Relaxed structures from a DFT study of one N2 molecule in amorphous SiO2

They can include metastable forms, forms that only their symmetry keeps from distorting, and reference structures, such as a clean host or a free molecule. Many lattices were held, and may come from another functional. Learned potentials proposed many of the starting structures, and made any amorphous part.

A cell of the film with one added N2 (2 N, 72 O and 36 Si atoms), relaxed in r2SCAN+rVV10:
110
Lattice="11.881 -0.0598 -0.2969 -0.0683 11.3876 -0.4657 -0.3172 -0.477 11.2424" pbc="T T T"
O 8.485 9.514 -0.209
O 5.239 3.509 -0.088
Si 10.962 4.714 -0.076
Si 7.272 6.021 -0.084
Si 0.933 2.716 0.182
O 2.063 3.857 0.59
O 8.233 7.106 0.604
O 8.571 0.673 0.873
O 9.837 4.161 0.958
Si 8.833 8.532 1.02
O 11.478 10.76 1.023
O 6.759 5.115 1.141
O 0.165 5.508 1.185
O 10.423 8.367 1.296
O 2.161 0.146 1.418
Si 5.917 3.752 1.352
O 0.358 2.052 1.559
Si 1.686 5.115 1.574
O 2.561 6.48 1.571
O 1.154 8.708 1.643
O 6.74 2.419 1.784
Si 11.626 9.317 1.771
Si 0.754 0.596 2.118
Si 7.892 1.336 2.167
O 8.261 9.135 2.397
Si 9.742 3.684 2.522
O 4.88 4.133 2.534
Si 2.175 7.786 2.485
O 9.121 2.203 2.779
O 3.475 8.623 2.939
O 7.276 0.142 3.113
N 4.188 1.171 3.15
O 1.703 4.606 3.093
O 8.727 4.77 3.151
O 11.14 3.68 3.334
Si 7.262 10.013 3.3
O 5.914 9.105 3.374
O 11.678 9.659 3.383
O 0.867 0.701 3.715
O 4.737 6.538 3.696
N 4.347 0.307 3.832
O 1.391 7.394 3.846
Si 4.998 4.951 3.931
Si 4.709 8.162 3.892
Si 0.648 4.231 4.257
Si 0.382 11.041 4.42
O 6.487 4.933 4.547
Si 8.079 4.824 4.616
O 7.784 10.141 4.817
O 4.01 4.158 4.938
O 1.486 3.146 5.101
O 0.377 5.5 5.235
O 1.749 10.902 5.303
O 8.389 3.459 5.397
O 8.809 6.037 5.394
Si 1.178 6.896 5.359
O 4.522 8.376 5.503
O 11.209 0.196 5.594
Si 2.948 3.302 5.803
O 3.389 1.759 6.123
O 2.626 6.652 6.056
Si 7.858 10.944 6.205
O 0.325 7.942 6.253
O 8.379 1.064 6.358
Si 8.887 2.556 6.611
O 10.514 2.553 6.594
Si 3.76 7.6 6.719
Si 2.373 0.674 6.784
Si 11.399 1.232 6.85
Si 9.308 6.143 6.921
O 6.407 11.01 6.929
O 2.762 4.11 7.174
O 9.855 7.631 7.17
O 8.935 10.236 7.178
O 1.101 1.541 7.328
O 10.553 5.151 7.327
Si 11.429 7.999 7.375
O 2.923 8.647 7.625
O 4.802 6.814 7.687
O 8.044 5.78 7.854
O 11.414 9.511 7.924
O 3.072 -0.078 8.01
O 8.22 3.122 7.985
Si 10.194 10.564 8.144
O 10.831 0.624 8.226
O 5.856 4.477 8.34
Si 3.252 9.984 8.432
Si 7.478 4.433 8.559
Si 11.526 5.401 8.622
Si 2.526 4.137 8.755
O 0.168 7.002 8.752
O 4.82 10.038 8.806
Si 5.982 -0.205 8.927
Si 4.971 5.744 8.907
O 0.956 4.497 9.036
O 5.379 1.291 9.179
O 3.072 2.718 9.338
O 3.481 5.3 9.366
O 7.154 10.901 9.422
O 9.732 10.615 9.685
O 2.326 10.043 9.762
O 10.51 5.256 9.906
Si 4.262 1.968 10.148
O 7.761 4.548 10.15
O 5.786 6.256 10.238
O 11.247 2.905 10.441
O 1.185 1.027 10.533
Si 8.315 10.531 10.454
Si 2.285 -0.019 11.139
O 3.694 0.764 11.081

A cell of the film with one added N2 (2 N, 72 O and 36 Si atoms), relaxed in r2SCAN+rVV10:
110
Lattice="11.881 -0.0598 -0.2969 -0.0683 11.3876 -0.4657 -0.3172 -0.477 11.2424" pbc="T T T"
O 8.53 9.501 -0.272
O 5.278 3.526 -0.163
Si 10.985 4.688 -0.121
Si 7.287 6.006 -0.112
Si 0.98 2.709 0.16
N 4.81 9.891 0.439
O 2.097 3.871 0.55
N 5.606 9.122 0.543
O 8.251 7.098 0.559
O 8.571 0.643 0.864
O 9.86 4.142 0.918
Si 8.84 8.53 0.974
O 11.541 10.761 0.974
O 6.784 5.103 1.124
O 0.183 5.51 1.125
Si 5.925 3.745 1.297
O 10.432 8.38 1.264
O 2.24 0.16 1.411
O 0.421 2.051 1.544
Si 1.702 5.122 1.534
O 2.58 6.485 1.549
O 1.178 8.705 1.629
O 6.723 2.398 1.729
Si 11.645 9.32 1.732
Si 0.817 0.591 2.094
Si 7.877 1.329 2.14
O 8.239 9.139 2.338
Si 9.756 3.678 2.484
O 4.869 4.117 2.467
Si 2.193 7.782 2.476
O 9.097 2.214 2.747
O 3.502 8.602 2.939
O 7.256 0.149 3.099
O 1.703 4.613 3.052
O 8.782 4.795 3.123
O 11.156 3.645 3.29
O 11.671 9.657 3.344
Si 7.281 10.021 3.284
O 5.925 9.134 3.43
O 0.896 0.688 3.692
O 4.806 6.524 3.665
O 1.405 7.391 3.833
Si 5.023 4.925 3.871
Si 4.736 8.143 3.894
Si 0.656 4.22 4.215
Si 0.397 11.024 4.386
O 6.514 4.842 4.474
Si 8.108 4.823 4.577
O 7.87 10.151 4.777
O 4.019 4.152 4.875
O 1.5 3.137 5.051
O 0.37 5.485 5.193
Si 1.174 6.879 5.338
O 1.768 10.854 5.258
O 8.48 3.485 5.377
O 8.762 6.072 5.368
O 4.522 8.335 5.499
O 11.238 0.19 5.569
Si 2.974 3.267 5.728
O 3.421 1.713 5.994
O 2.613 6.623 6.05
O 0.318 7.925 6.228
Si 7.922 10.953 6.167
O 8.431 1.078 6.322
O 10.575 2.546 6.598
Si 8.947 2.566 6.59
Si 2.419 0.642 6.702
Si 3.756 7.563 6.711
Si 11.459 1.22 6.825
Si 9.292 6.149 6.889
O 6.465 11.005 6.882
O 2.812 4.051 7.118
O 9.854 7.628 7.158
O 8.993 10.253 7.152
O 1.165 1.523 7.266
O 10.54 5.144 7.262
Si 11.433 7.976 7.359
O 2.934 8.623 7.615
O 4.806 6.776 7.665
O 8.043 5.774 7.837
O 3.131 -0.098 7.927
O 11.439 9.478 7.934
O 8.258 3.118 7.959
Si 10.244 10.564 8.132
O 10.922 0.605 8.209
O 5.872 4.438 8.308
Si 3.283 9.98 8.381
Si 7.495 4.416 8.535
Si 11.528 5.358 8.554
Si 2.536 4.093 8.69
O 0.176 6.959 8.712
O 4.856 10.027 8.74
Si 6.019 -0.211 8.873
O 0.958 4.448 8.941
Si 4.976 5.697 8.876
O 5.412 1.285 9.117
O 3.089 2.685 9.289
O 3.478 5.259 9.318
O 7.175 10.899 9.391
O 2.361 10.066 9.711
O 9.758 10.649 9.663
O 10.518 5.202 9.842
Si 4.301 1.965 10.091
O 7.774 4.527 10.126
O 5.786 6.21 10.206
O 11.284 2.876 10.417
Si 8.338 10.531 10.421
O 1.241 1.02 10.522
O 3.756 0.771 11.048
Si 2.352 -0.019 11.123

A cell of the film with one added N2 (2 N, 72 O and 36 Si atoms), relaxed in r2SCAN+rVV10:
110
Lattice="11.881 -0.0598 -0.2969 -0.0683 11.3876 -0.4657 -0.3172 -0.477 11.2424" pbc="T T T"
O 8.418 9.565 -0.162
O 4.053 1.261 -0.083
O 5.22 3.559 -0.065
Si 7.258 6.014 -0.072
Si 2.653 0.462 -0.013
Si 10.946 4.677 -0.049
Si 0.955 2.71 0.237
O 2.066 3.878 0.621
O 8.228 7.119 0.572
O 8.569 0.709 0.919
O 9.821 4.126 0.988
Si 8.769 8.555 1.039
O 11.51 10.794 1.057
O 6.758 5.133 1.182
O 0.137 5.5 1.204
O 10.359 8.437 1.335
Si 5.899 3.777 1.38
O 2.221 0.167 1.518
O 0.406 2.068 1.632
Si 1.66 5.125 1.607
O 2.523 6.496 1.618
O 1.101 8.704 1.688
O 6.698 2.426 1.795
Si 11.589 9.349 1.807
Si 0.795 0.61 2.189
Si 7.846 1.348 2.203
O 8.132 9.092 2.416
Si 2.122 7.792 2.538
Si 9.722 3.678 2.561
O 4.866 4.148 2.57
O 9.052 2.224 2.85
O 3.422 8.623 2.997
O 7.217 0.146 3.128
O 1.672 4.615 3.126
O 8.753 4.808 3.188
Si 7.201 10.026 3.338
O 11.127 3.634 3.36
O 11.633 9.68 3.421
O 5.825 9.175 3.491
O 4.733 6.553 3.749
O 0.862 0.71 3.787
O 1.336 7.402 3.898
Si 5 4.964 3.97
Si 4.649 8.173 3.963
Si 0.621 4.223 4.286
Si 0.362 11.04 4.476
O 6.5 4.941 4.564
Si 8.096 4.882 4.648
O 7.792 10.165 4.828
O 4.015 4.166 4.977
O 1.483 3.166 5.139
O 0.298 5.492 5.245
O 1.733 10.87 5.348
O 8.806 6.118 5.414
Si 1.091 6.888 5.4
O 8.447 3.558 5.48
O 4.409 8.357 5.568
O 11.206 0.201 5.663
Si 2.955 3.285 5.822
O 3.39 1.726 6.091
O 2.519 6.631 6.13
Si 7.886 11.004 6.194
O 8.409 1.105 6.268
O 0.236 7.926 6.301
Si 8.905 2.574 6.641
O 10.531 2.559 6.676
Si 2.379 0.659 6.796
Si 3.668 7.564 6.782
Si 11.423 1.24 6.913
Si 9.302 6.123 6.949
N 6.965 8.241 7.149
O 2.791 4.062 7.216
O 8.975 10.323 7.174
O 1.127 1.553 7.345
O 10.564 5.147 7.326
O 9.814 7.609 7.298
O 6.516 -0.266 7.408
Si 11.393 7.982 7.454
O 4.699 6.725 7.712
O 2.897 8.633 7.722
O 8.044 5.662 7.842
O 3.06 -0.085 8.037
O 8.186 3.032 8.034
O 11.399 9.495 7.995
N 7.118 8.273 8.25
Si 10.207 10.586 8.193
O 10.9 0.632 8.307
O 5.828 4.427 8.372
Si 3.265 9.993 8.476
Si 7.451 4.359 8.589
Si 11.512 5.372 8.643
Si 2.5 4.091 8.787
O 0.159 6.976 8.808
O 4.846 10.076 8.786
Si 5.99 -0.138 8.933
Si 4.927 5.682 8.943
O 0.93 4.456 9.04
O 5.359 1.339 9.2
O 3.028 2.677 9.39
O 3.447 5.24 9.434
O 9.708 10.619 9.721
O 2.389 10.057 9.842
O 7.218 -0.4 9.917
O 10.484 5.197 9.914
Si 4.253 1.987 10.196
O 7.733 4.514 10.176
O 5.757 6.223 10.251
O 11.254 2.866 10.491
Si 8.289 10.573 10.491
O 1.216 1.006 10.617
